Relaxed crystal structures

BeGeN2 (C222), relaxed in r2SCAN:
{"group": "C222", "cell": {"a": 12.647, "b": 4.164, "c": 4.19}, "sites": [["Be", "2a", 0, 0, 0], ["Be", "4f", 0.1666, 0, 0.5], ["Ge", "2c", 0.5, 0, 0.5], ["Ge", "4e", 0.3333, 0, 0], ["N", "8l", 0.0833, 0.2325, 0.2495], ["N", "4k", 0.25, 0.25, 0.7322]]}
